Relaxed structures from a DFT study of Co substituting for Si at the coincidence interface of Si-terminated CoSi2(111) with Si-terminated 3C-SiC(111)

They can include metastable forms and reference structures, such as a clean host or a free molecule. Learned potentials proposed many of the starting structures, and made any amorphous part.

A periodic cell (C52Co37Si123, net moment 2.8 μB), relaxed in r2SCAN with the first 53 atoms held:
212
Lattice="11.2757 0 0 -5.6379 9.765 0 0 0 22.6216" pbc="T T T"
Co 0.56 2.131 0.224
Co 3.724 2.077 0.18
Co 7.621 2.184 0.18
Co 5.58 5.506 0.18
Co -4.067 8.218 0.224
Co 3.518 9.182 0.224
Co -1.726 5.23 0.847
Co 1.977 5.653 0.847
Co -0.24 8.648 0.847
Si 2.005 0.775 1.145
Si 9.608 1.346 1.145
Si 5.312 7.645 1.145
Si 5.624 1.184 1.162
Si 0.259 4.25 1.183
Si 3.857 4.306 1.162
Si 7.444 4.276 1.162
Si -2.081 7.419 1.183
Si 1.834 7.861 1.183
Si 0.004 0 19.827
Si 6.062 1.487 19.945
Si 0.769 2.977 19.949
Si 3.901 3.776 19.945
Si 6.963 4.503 19.945
Si -3.438 7.615 19.949
Si 2.681 8.939 19.949
Si 2.999 0.852 20.002
Si 9.044 2.169 20.002
Si -1.332 5.279 19.962
Si 1.738 5.97 19.962
Si 4.882 6.745 20.002
Si -0.395 8.283 19.962
C -0.994 3.494 20.524
C 2.13 4.197 20.493
C -3.062 5.826 20.493
C 3.115 7.154 20.524
C -2.11 8.883 20.524
C 0.944 9.508 20.493
C 9.593 0.386 20.564
C 1.181 1.268 20.564
C 4.352 2.074 20.629
C 7.309 2.729 20.629
C 5.264 4.963 20.629
C 0.004 6.51 20.604
C 6.151 8.112 20.564
Si 5.642 3.255 22.177
Si 0.004 0 22.281
Si 2.08 3.745 22.298
Si -3.429 6.095 22.298
Si 1.361 9.69 22.298
Si -1.45 3.329 22.35
Si 3.486 6.842 22.35
Si -2.024 9.36 22.35
Si 0.004 6.51 22.529
Si 0.162 2.138 2.623
Si 3.746 2.139 2.615
Si 7.556 2.171 2.615
Si 5.623 5.455 2.615
Si -3.861 8.559 2.624
Si 3.711 8.832 2.624
Si 1.87 5.367 2.995
Si -1.921 5.464 2.995
Si 0.058 8.699 2.995
Co 1.929 0.964 3.422
Co 5.672 1.124 3.432
Co 9.483 1.185 3.423
Co 3.78 4.296 3.432
Co 7.473 4.347 3.433
Co 5.514 7.616 3.423
Co -0.037 4.299 3.459
Co -1.891 7.649 3.458
Co 1.936 7.581 3.457
Si 5.641 3.255 4.239
Si 0.004 0 4.324
Si 3.793 0.029 4.322
Si 7.593 0.059 4.261
Si 1.898 3.163 4.261
Si 9.359 3.267 4.322
Si 0.003 6.51 4.318
Si 3.771 6.47 4.321
Si 7.433 6.543 4.261
Si 1.874 1.05 5.78
Si 5.638 1.071 5.762
Si 9.436 1.095 5.781
Si 0.012 4.331 5.782
Si 7.537 4.343 5.763
Si 3.753 4.353 5.763
Si -1.887 7.593 5.781
Si 1.887 7.607 5.781
Si 5.616 7.621 5.781
Co 5.643 3.256 6.5
Co -1.842 3.267 6.594
Co 1.879 3.256 6.551
Co -3.751 6.515 6.551
Co 0.005 6.51 6.574
Co 3.737 6.533 6.594
Co -1.881 9.731 6.594
Co 1.886 9.761 6.55
Co 0.005 0 6.692
Si 3.776 2.162 7.228
Si 7.525 2.185 7.229
Si 5.63 5.419 7.228
Si 0.032 2.157 7.438
Si -1.867 5.426 7.366
Si 1.881 5.43 7.366
Si -3.778 8.665 7.44
Si 0.004 8.674 7.366
Si 3.762 8.709 7.438
Si 7.447 0.008 8.833
Si 1.927 3.318 8.833
Si 5.643 3.256 8.775
Si 7.555 6.442 8.833
Si 0.005 6.511 8.828
Si -1.795 3.271 8.854
Si 3.711 6.572 8.854
Si -1.9 9.689 8.854
Co 0.006 0 9.128
Co 3.773 2.137 9.44
Co 7.547 2.195 9.442
Co 5.61 5.435 9.441
Co -1.79 5.379 9.785
Co 1.883 5.522 9.785
Co -0.076 8.632 9.784
Co 0.179 2.214 9.862
Co -3.801 8.508 9.863
Co 3.64 8.81 9.863
Si 5.679 1.134 10.151
Si 3.788 4.285 10.15
Si 7.463 4.348 10.151
Si 0.091 4.353 10.218
Si -1.903 7.516 10.218
Si 1.831 7.663 10.217
Si 2.061 0.992 10.258
Si 9.395 1.285 10.259
Si 5.475 7.49 10.258
Si 0.77 2.964 12.342
Si -1.359 5.293 12.27
Si 1.741 5.94 12.27
Si -3.451 7.621 12.341
Si -0.37 8.3 12.27
Si 2.692 8.948 12.342
Si 3.009 0.8 12.449
Si 9.084 2.204 12.449
Si 4.832 6.763 12.449
Si 6.065 1.492 12.45
Si 3.903 3.772 12.45
Si 6.958 4.504 12.45
Si 0.003 0.001 12.602
C 0.004 6.511 12.923
C -0.93 3.516 13.008
C 2.13 4.206 12.996
C -3.055 5.822 12.996
C 3.065 7.2 13.008
C -2.123 8.817 13.008
C 0.937 9.505 12.996
C 9.555 0.464 13.09
C 1.266 1.262 13.09
C 4.33 2.022 13.06
C 7.366 2.737 13.06
C 5.229 5.009 13.06
C 6.103 8.042 13.09
Si 0.004 6.511 14.844
Si 4.334 2.011 14.95
Si 7.373 2.745 14.95
Si -0.891 3.52 14.903
Si 2.148 4.25 14.905
Si 5.218 5.011 14.95
Si -3.026 5.784 14.904
Si 3.041 7.232 14.903
Si -2.139 8.78 14.903
Si 0.889 9.498 14.905
Si 9.54 0.48 14.977
Si 1.289 1.268 14.976
Si 6.097 8.019 14.976
C 4.787 0.256 15.544
C -0.457 1.766 15.546
C 8.667 4.016 15.544
C 0.42 4.765 15.512
C 3.471 5.496 15.544
C -1.716 7.023 15.512
C 1.307 7.744 15.512
C 4.343 8.484 15.546
C -3.875 9.282 15.546
C 7.805 0.986 15.56
C 2.594 2.517 15.56
C 5.642 3.256 15.561
C 6.526 6.264 15.56
Si 4.765 0.255 17.449
Si -0.46 1.761 17.429
Si 5.642 3.256 17.445
Si 8.679 3.997 17.448
Si 0.421 4.766 17.419
Si 3.481 5.515 17.449
Si -1.716 7.022 17.419
Si 1.307 7.744 17.419
Si 4.349 8.484 17.429
Si -3.878 9.287 17.429
Si 7.799 0.969 17.453
Si 2.583 2.53 17.453
Si 6.543 6.268 17.453
C 0.004 0 17.973
C 0.827 3.013 18.046
C -3.436 7.547 18.046
C 2.621 8.972 18.046
C 3.025 0.797 18.08
C 6.06 1.5 18.06
C 9.079 2.219 18.08
C 3.912 3.771 18.06
C 6.953 4.495 18.06
C -1.303 5.27 18.056
C 1.732 5.999 18.056
C 4.821 6.751 18.08
C -0.417 8.263 18.056

A periodic cell (C52Co37Si123), relaxed in r2SCAN with the first 53 atoms held:
212
Lattice="11.2757 0 0 -5.6379 9.765 0 0 0 22.6216" pbc="T T T"
Co 0.56 2.131 0.224
Co 3.724 2.077 0.18
Co 7.621 2.184 0.18
Co 5.58 5.506 0.18
Co -4.067 8.218 0.224
Co 3.518 9.182 0.224
Co -1.726 5.23 0.847
Co 1.977 5.653 0.847
Co -0.24 8.648 0.847
Si 2.005 0.775 1.145
Si 9.608 1.346 1.145
Si 5.312 7.645 1.145
Si 5.624 1.184 1.162
Si 0.259 4.25 1.183
Si 3.857 4.306 1.162
Si 7.444 4.276 1.162
Si -2.081 7.419 1.183
Si 1.834 7.861 1.183
Si 0.004 0 19.827
Si 6.062 1.487 19.945
Si 0.769 2.977 19.949
Si 3.901 3.776 19.945
Si 6.963 4.503 19.945
Si -3.438 7.615 19.949
Si 2.681 8.939 19.949
Si 2.999 0.852 20.002
Si 9.044 2.169 20.002
Si -1.332 5.279 19.962
Si 1.738 5.97 19.962
Si 4.882 6.745 20.002
Si -0.395 8.283 19.962
C -0.994 3.494 20.524
C 2.13 4.197 20.493
C -3.062 5.826 20.493
C 3.115 7.154 20.524
C -2.11 8.883 20.524
C 0.944 9.508 20.493
C 9.593 0.386 20.564
C 1.181 1.268 20.564
C 4.352 2.074 20.629
C 7.309 2.729 20.629
C 5.264 4.963 20.629
C 0.004 6.51 20.604
C 6.151 8.112 20.564
Si 5.642 3.255 22.177
Si 0.004 0 22.281
Si 2.08 3.745 22.298
Si -3.429 6.095 22.298
Si 1.361 9.69 22.298
Si -1.45 3.329 22.35
Si 3.486 6.842 22.35
Si -2.024 9.36 22.35
Si 0.004 6.51 22.529
Si 0.163 2.136 2.618
Si 3.755 2.138 2.601
Si 7.558 2.175 2.6
Si 5.623 5.442 2.605
Si -3.852 8.555 2.621
Si 3.716 8.823 2.62
Si 1.906 5.35 2.991
Si -1.938 5.434 2.992
Si 0.059 8.711 2.989
Co 1.937 0.967 3.41
Co 5.68 1.143 3.435
Co 9.479 1.181 3.411
Co -0.025 4.299 3.449
Co 5.523 7.603 3.412
Co 3.808 4.272 3.471
Co 7.451 4.329 3.468
Co -1.881 7.631 3.457
Co 1.937 7.575 3.456
Si 7.608 0.049 4.241
Si 3.783 0.012 4.29
Si 1.902 3.155 4.252
Si 5.648 3.252 4.347
Si 9.37 3.259 4.307
Si 0.011 6.497 4.293
Si 3.783 6.466 4.31
Si 7.438 6.535 4.251
Si -5.629 9.758 4.269
Si 5.654 1.052 5.665
Si 1.872 1.033 5.751
Si 9.462 1.079 5.753
Si 0.018 4.322 5.75
Si 3.768 4.335 5.782
Si 7.533 4.333 5.778
Si -1.883 7.576 5.768
Si 1.906 7.587 5.768
Si 5.626 7.617 5.753
Co 1.896 9.755 6.548
Co 1.859 3.249 6.557
Co -1.816 3.263 6.597
Co -3.747 6.508 6.553
Co 0.016 6.471 6.551
Co 3.754 6.523 6.599
Co -1.859 9.731 6.585
Co -5.621 9.752 6.629
Co 5.651 3.196 6.674
Si 3.706 2.164 7.141
Si 7.606 2.179 7.14
Si 5.641 5.428 7.17
Si 0.019 8.562 7.285
Si 0.035 2.142 7.411
Si -1.853 5.426 7.355
Si 1.885 5.425 7.357
Si -3.768 8.646 7.395
Si 3.782 8.691 7.401
Co 5.649 0.957 7.977
Si 1.928 3.302 8.849
Si 7.534 6.414 8.841
Si 0.023 6.522 8.828
Si 7.594 0.022 8.863
Si -1.782 3.275 8.864
Si 3.761 6.519 8.86
Si -1.975 9.687 8.86
Si -5.603 9.762 8.933
Co 3.949 2.265 9.301
Co 7.358 2.296 9.293
Co 5.66 5.08 9.325
Co -0.056 8.717 9.729
Co 0.156 2.165 9.836
Co -1.754 5.402 9.813
Co 1.881 5.552 9.811
Co -3.84 8.518 9.863
Co 3.769 8.805 9.874
Si 5.669 1.136 10.238
Si 0.11 4.342 10.222
Si 3.723 4.323 10.164
Si 7.588 4.347 10.164
Si -1.877 7.547 10.188
Si 1.858 7.7 10.195
Si 2.159 1.114 10.265
Si 9.247 1.337 10.271
Si 5.554 7.244 10.266
Si -1.364 5.3 12.263
Si 1.743 5.944 12.264
Si -3.468 7.638 12.331
Si -0.38 8.313 12.276
Si 0.758 2.961 12.353
Si 2.7 8.939 12.358
Si 2.993 0.81 12.462
Si 6.067 1.505 12.505
Si 9.084 2.196 12.469
Si 3.893 3.781 12.465
Si 6.961 4.514 12.459
Si 4.84 6.765 12.467
Si 5.628 9.759 12.605
C 0.004 6.52 12.917
C -0.937 3.52 13.012
C 2.119 4.208 13.004
C -3.058 5.837 12.994
C 3.068 7.196 13.017
C -2.131 8.825 13.005
C 0.936 9.506 13.002
C 9.548 0.466 13.115
C 1.256 1.26 13.105
C 4.323 2.031 13.068
C 7.366 2.748 13.07
C 5.23 5.005 13.064
C 6.095 8.043 13.111
Si 0.002 6.516 14.842
Si -0.893 3.523 14.907
Si 2.143 4.252 14.912
Si -3.029 5.792 14.906
Si 3.042 7.232 14.91
Si -2.145 8.784 14.904
Si 0.888 9.499 14.916
Si 9.537 0.481 14.991
Si 1.282 1.267 14.985
Si 4.328 2.016 14.961
Si 7.372 2.753 14.963
Si 5.217 5.01 14.957
Si 6.092 8.022 14.987
C 4.783 0.258 15.545
C 8.665 4.022 15.546
C 0.416 4.77 15.514
C 3.469 5.496 15.547
C -1.717 7.028 15.512
C 1.306 7.745 15.515
C 7.801 0.99 15.566
C -0.46 1.77 15.555
C 2.589 2.519 15.565
C 5.639 3.257 15.568
C 6.523 6.265 15.564
C 4.339 8.485 15.557
C -3.877 9.283 15.553
Si -0.461 1.763 17.434
Si 0.418 4.768 17.422
Si -1.717 7.024 17.42
Si 1.305 7.745 17.423
Si 4.347 8.484 17.435
Si -3.879 9.287 17.433
Si 4.763 0.256 17.451
Si 7.797 0.971 17.458
Si 2.58 2.531 17.457
Si 5.64 3.257 17.452
Si 8.678 4 17.451
Si 3.481 5.516 17.452
Si 6.542 6.268 17.456
C 0.003 0.002 17.975
C 0.825 3.016 18.047
C -3.437 7.547 18.047
C 2.619 8.973 18.048
C 3.024 0.798 18.082
C 6.058 1.5 18.061
C 9.077 2.221 18.082
C 3.91 3.772 18.061
C 6.952 4.497 18.061
C -1.304 5.272 18.057
C 1.731 6 18.057
C 4.82 6.751 18.082
C -0.419 8.264 18.056

A periodic cell (C52Co37Si123), relaxed in r2SCAN with the first 53 atoms held:
212
Lattice="11.2757 0 0 -5.6379 9.765 0 0 0 22.6216" pbc="T T T"
Co 0.56 2.131 0.224
Co 3.724 2.077 0.18
Co 7.621 2.184 0.18
Co 5.58 5.506 0.18
Co -4.067 8.218 0.224
Co 3.518 9.182 0.224
Co -1.726 5.23 0.847
Co 1.977 5.653 0.847
Co -0.24 8.648 0.847
Si 2.005 0.775 1.145
Si 9.608 1.346 1.145
Si 5.312 7.645 1.145
Si 5.624 1.184 1.162
Si 0.259 4.25 1.183
Si 3.857 4.306 1.162
Si 7.444 4.276 1.162
Si -2.081 7.419 1.183
Si 1.834 7.861 1.183
Si 0.004 0 19.827
Si 6.062 1.487 19.945
Si 0.769 2.977 19.949
Si 3.901 3.776 19.945
Si 6.963 4.503 19.945
Si -3.438 7.615 19.949
Si 2.681 8.939 19.949
Si 2.999 0.852 20.002
Si 9.044 2.169 20.002
Si -1.332 5.279 19.962
Si 1.738 5.97 19.962
Si 4.882 6.745 20.002
Si -0.395 8.283 19.962
C -0.994 3.494 20.524
C 2.13 4.197 20.493
C -3.062 5.826 20.493
C 3.115 7.154 20.524
C -2.11 8.883 20.524
C 0.944 9.508 20.493
C 9.593 0.386 20.564
C 1.181 1.268 20.564
C 4.352 2.074 20.629
C 7.309 2.729 20.629
C 5.264 4.963 20.629
C 0.004 6.51 20.604
C 6.151 8.112 20.564
Si 5.642 3.255 22.177
Si 0.004 0 22.281
Si 2.08 3.745 22.298
Si -3.429 6.095 22.298
Si 1.361 9.69 22.298
Si -1.45 3.329 22.35
Si 3.486 6.842 22.35
Si -2.024 9.36 22.35
Si 0.004 6.51 22.529
Si 0.152 2.145 2.627
Si 3.742 2.144 2.606
Si 7.547 2.18 2.608
Si 5.614 5.455 2.607
Si -3.862 8.567 2.625
Si 3.704 8.835 2.621
Si 1.85 5.38 2.993
Si -1.929 5.453 2.994
Si 0.051 8.723 2.993
Co 1.927 0.983 3.423
Co 9.468 1.19 3.414
Co 3.759 4.301 3.419
Co 7.452 4.351 3.443
Co -1.892 7.649 3.447
Co 5.509 7.615 3.411
Co 5.666 1.145 3.45
Co -0.032 4.297 3.486
Co 1.924 7.591 3.462
Si 7.43 6.549 4.248
Si -0.004 0.009 4.279
Si 3.786 0.034 4.314
Si 7.588 0.073 4.259
Si 1.885 3.168 4.28
Si 5.632 3.265 4.265
Si 9.345 3.271 4.31
Si -0.006 6.519 4.31
Si 3.761 6.495 4.303
Si 3.752 4.369 5.663
Si 1.858 1.057 5.772
Si 5.631 1.102 5.775
Si 9.431 1.114 5.765
Si 0 4.336 5.81
Si 7.515 4.351 5.765
Si -1.896 7.607 5.756
Si 1.875 7.625 5.786
Si 5.605 7.639 5.75
Co -3.748 6.544 6.546
Co 7.517 0.024 6.556
Co 11.269 0.001 6.637
Co -1.882 3.279 6.578
Co 1.901 3.274 6.589
Co 5.585 3.298 6.563
Co -0.027 6.541 6.563
Co 3.727 6.526 6.596
Co -1.894 9.728 6.594
Si 3.741 2.11 7.203
Si 5.679 5.49 7.182
Si 7.511 2.205 7.264
Si 0.028 2.187 7.362
Si -1.88 5.443 7.356
Si 1.783 5.467 7.36
Si -3.778 8.667 7.414
Si -0.001 8.698 7.357
Si 3.748 8.735 7.391
Co 3.724 4.412 7.998
Si 7.461 0.037 8.833
Si 5.705 3.223 8.837
Si -1.749 3.283 8.833
Si -3.729 6.467 8.846
Si 0.01 6.548 8.828
Si 0.054 0.035 8.949
Si 3.741 6.713 8.871
Si -1.926 9.706 8.863
Co 3.652 2.227 9.383
Co 5.574 5.435 9.39
Co 7.618 2.18 9.503
Co 0.362 2.28 9.739
Co -1.795 5.398 9.774
Co 1.954 5.584 9.764
Co -0.065 8.669 9.757
Co -3.816 8.518 9.889
Co 3.714 8.91 9.914
Si 0.12 4.418 10.119
Si 5.609 1.171 10.16
Si 3.747 4.317 10.249
Si 7.46 4.377 10.163
Si -1.886 7.538 10.212
Si 1.859 7.718 10.207
Si 2.084 0.941 10.326
Si 9.61 1.364 10.276
Si 5.508 7.509 10.292
Si -1.344 5.285 12.25
Si 0.799 2.945 12.305
Si 1.764 5.933 12.263
Si -3.458 7.621 12.342
Si -0.369 8.292 12.275
Si 2.7 8.948 12.35
Si 3.017 0.777 12.483
Si 6.063 1.484 12.451
Si 9.105 2.199 12.457
Si 3.917 3.749 12.501
Si 6.968 4.498 12.454
Si 4.838 6.755 12.468
Si 5.629 9.736 12.604
C 0.019 6.501 12.91
C -0.902 3.512 12.984
C 2.138 4.196 12.995
C -3.043 5.818 12.989
C 3.071 7.196 13.01
C -2.119 8.799 13.022
C 0.937 9.498 12.993
C 9.547 0.463 13.118
C 1.264 1.247 13.089
C 4.335 2.005 13.084
C 7.375 2.728 13.053
C 5.24 4.999 13.074
C 6.104 8.022 13.121
Si 0.012 6.504 14.839
Si 7.38 2.737 14.948
Si -0.875 3.514 14.89
Si 2.151 4.243 14.907
Si -3.018 5.779 14.901
Si 3.046 7.227 14.907
Si -2.136 8.769 14.912
Si 0.891 9.492 14.906
Si 9.538 0.475 14.99
Si 1.289 1.259 14.976
Si 4.339 2.001 14.967
Si 5.226 5.005 14.963
Si 6.1 8.01 14.993
C -0.453 1.763 15.548
C 8.678 4.008 15.533
C 0.426 4.761 15.511
C 3.476 5.49 15.545
C -1.708 7.014 15.514
C 1.311 7.738 15.511
C 4.79 0.246 15.551
C 7.803 0.981 15.567
C 2.596 2.51 15.562
C 5.649 3.248 15.566
C 6.535 6.255 15.568
C 4.345 8.478 15.556
C -3.871 9.275 15.552
Si -0.457 1.759 17.43
Si 5.646 3.251 17.45
Si 8.684 3.992 17.444
Si 0.423 4.762 17.419
Si -1.712 7.017 17.421
Si 1.309 7.741 17.42
Si 4.35 8.48 17.434
Si -3.875 9.284 17.433
Si 4.767 0.25 17.453
Si 7.799 0.966 17.457
Si 2.584 2.527 17.455
Si 3.484 5.511 17.45
Si 6.549 6.262 17.458
C 0.829 3.011 18.047
C -3.432 7.544 18.047
C 2.622 8.969 18.048
C -5.632 9.763 17.974
C 3.027 0.794 18.082
C 6.061 1.496 18.063
C 9.081 2.216 18.08
C 3.915 3.768 18.06
C 6.959 4.491 18.06
C -1.3 5.265 18.056
C 1.734 5.996 18.056
C 4.824 6.747 18.082
C -0.415 8.258 18.058

A periodic cell (C52Co37Si123), relaxed in r2SCAN with the first 53 atoms held:
212
Lattice="11.2757 0 0 -5.6379 9.765 0 0 0 22.6216" pbc="T T T"
Co 0.56 2.131 0.224
Co 3.724 2.077 0.18
Co 7.621 2.184 0.18
Co 5.58 5.506 0.18
Co -4.067 8.218 0.224
Co 3.518 9.182 0.224
Co -1.726 5.23 0.847
Co 1.977 5.653 0.847
Co -0.24 8.648 0.847
Si 2.005 0.775 1.145
Si 9.608 1.346 1.145
Si 5.312 7.645 1.145
Si 5.624 1.184 1.162
Si 0.259 4.25 1.183
Si 3.857 4.306 1.162
Si 7.444 4.276 1.162
Si -2.081 7.419 1.183
Si 1.834 7.861 1.183
Si 0.004 0 19.827
Si 6.062 1.487 19.945
Si 0.769 2.977 19.949
Si 3.901 3.776 19.945
Si 6.963 4.503 19.945
Si -3.438 7.615 19.949
Si 2.681 8.939 19.949
Si 2.999 0.852 20.002
Si 9.044 2.169 20.002
Si -1.332 5.279 19.962
Si 1.738 5.97 19.962
Si 4.882 6.745 20.002
Si -0.395 8.283 19.962
C -0.994 3.494 20.524
C 2.13 4.197 20.493
C -3.062 5.826 20.493
C 3.115 7.154 20.524
C -2.11 8.883 20.524
C 0.944 9.508 20.493
C 9.593 0.386 20.564
C 1.181 1.268 20.564
C 4.352 2.074 20.629
C 7.309 2.729 20.629
C 5.264 4.963 20.629
C 0.004 6.51 20.604
C 6.151 8.112 20.564
Si 5.642 3.255 22.177
Si 0.004 0 22.281
Si 2.08 3.745 22.298
Si -3.429 6.095 22.298
Si 1.361 9.69 22.298
Si -1.45 3.329 22.35
Si 3.486 6.842 22.35
Si -2.024 9.36 22.35
Si 0.004 6.51 22.529
Si 0.147 2.154 2.624
Si 3.744 2.15 2.608
Si 7.545 2.179 2.609
Si 5.617 5.454 2.611
Si -3.855 8.571 2.632
Si 3.7 8.831 2.633
Si 1.868 5.392 2.995
Si -1.948 5.482 2.99
Si 0.041 8.716 2.998
Co 1.923 0.989 3.414
Co 5.662 1.139 3.441
Co 9.468 1.199 3.411
Co -0.053 4.337 3.437
Co 3.767 4.306 3.443
Co 7.462 4.348 3.446
Co 5.514 7.615 3.396
Co 1.905 7.591 3.491
Co -1.888 7.651 3.494
Si 1.893 3.177 4.249
Si 3.783 0.045 4.313
Si 11.271 0.005 4.274
Si 7.582 0.078 4.251
Si 5.629 3.264 4.257
Si 9.348 3.274 4.307
Si 3.768 6.49 4.309
Si 7.42 6.549 4.253
Si -0.009 6.53 4.36
Si 0.002 4.324 5.682
Si 5.608 7.629 5.731
Si 1.865 1.061 5.76
Si 5.625 1.087 5.774
Si 9.427 1.111 5.757
Si 3.75 4.368 5.777
Si 7.522 4.353 5.777
Si -1.891 7.606 5.815
Si 1.872 7.622 5.812
Co 7.53 0.025 6.537
Co 5.633 3.266 6.53
Co 7.489 6.543 6.541
Co -1.823 3.298 6.605
Co 1.844 3.286 6.554
Co 3.759 6.568 6.591
Co 5.63 9.75 6.629
Co -1.903 9.758 6.589
Co -0.003 6.472 6.656
Si 3.754 2.177 7.245
Si 7.534 2.202 7.239
Si 5.621 5.434 7.244
Si -0.002 8.695 7.335
Si 0.025 2.085 7.36
Si -1.941 5.489 7.352
Si 1.944 5.495 7.352
Si -3.79 8.674 7.4
Si 3.75 8.726 7.404
Co 0.031 4.309 8.07
Si 1.978 3.269 8.847
Si 5.623 3.255 8.812
Si 7.514 6.474 8.825
Si 1.821 9.764 8.813
Si 9.388 3.239 8.878
Si 3.71 6.597 8.865
Si -1.929 9.67 8.854
Si 11.257 0.006 8.951
Co 3.769 2.105 9.479
Co 7.507 2.165 9.468
Co 5.598 5.451 9.465
Co -1.742 5.402 9.726
Co 1.824 5.543 9.74
Co -0.084 8.53 9.724
Co 0.16 2.213 9.755
Co -3.88 8.543 9.89
Co 3.675 8.854 9.908
Si 5.655 1.043 10.136
Si 7.487 4.369 10.138
Si 3.753 4.319 10.151
Si -1.975 7.53 10.179
Si 1.87 7.68 10.181
Si 2.001 0.981 10.258
Si 9.422 1.289 10.285
Si 0.099 4.346 10.348
Si 5.45 7.521 10.296
Si -0.37 8.282 12.25
Si -1.353 5.293 12.275
Si 1.728 5.934 12.256
Si -3.462 7.627 12.333
Si 2.707 8.941 12.328
Si 3.002 0.808 12.436
Si 6.063 1.473 12.434
Si 0.77 2.968 12.368
Si 3.899 3.776 12.446
Si 6.967 4.497 12.44
Si 9.089 2.19 12.465
Si 4.835 6.752 12.463
Si 5.635 9.738 12.597
C 0.002 6.507 12.922
C 4.331 2.022 13.047
C 7.363 2.726 13.05
C -0.933 3.51 13.017
C 2.129 4.207 13.002
C -3.052 5.822 12.984
C 3.061 7.189 12.998
C -2.126 8.819 12.986
C 0.938 9.487 12.98
C 9.554 0.455 13.11
C 1.258 1.256 13.084
C 5.236 4.997 13.059
C 6.102 8.023 13.115
Si 0.004 6.508 14.844
Si 4.334 2.009 14.942
Si 7.37 2.738 14.945
Si -0.891 3.515 14.912
Si 2.149 4.249 14.909
Si 5.222 5.003 14.95
Si -3.025 5.782 14.901
Si 3.04 7.226 14.899
Si -2.14 8.78 14.891
Si 0.89 9.49 14.895
Si 9.538 0.474 14.985
Si 1.286 1.263 14.974
Si 6.096 8.01 14.987
C 4.787 0.252 15.534
C -0.457 1.762 15.55
C 8.665 4.011 15.54
C 0.419 4.763 15.514
C 3.473 5.492 15.542
C -1.716 7.022 15.506
C 1.307 7.739 15.51
C 4.341 8.477 15.55
C -3.874 9.278 15.544
C 7.801 0.98 15.559
C 2.594 2.513 15.555
C 5.641 3.25 15.559
C 6.528 6.256 15.563
Si 4.765 0.253 17.444
Si -0.459 1.758 17.431
Si 5.641 3.252 17.445
Si 8.677 3.994 17.448
Si 0.421 4.764 17.421
Si 3.483 5.513 17.448
Si -1.717 7.021 17.417
Si 1.307 7.742 17.419
Si 4.348 8.48 17.431
Si -3.877 9.285 17.428
Si 7.797 0.966 17.452
Si 2.583 2.527 17.451
Si 6.545 6.263 17.455
C 0.827 3.012 18.046
C -3.436 7.545 18.045
C 2.62 8.97 18.046
C -5.634 9.762 17.972
C 3.026 0.795 18.078
C 6.059 1.497 18.059
C 9.079 2.217 18.078
C 3.912 3.769 18.058
C 6.953 4.492 18.06
C -1.304 5.269 18.054
C 1.732 5.998 18.056
C 4.822 6.748 18.081
C -0.418 8.261 18.054
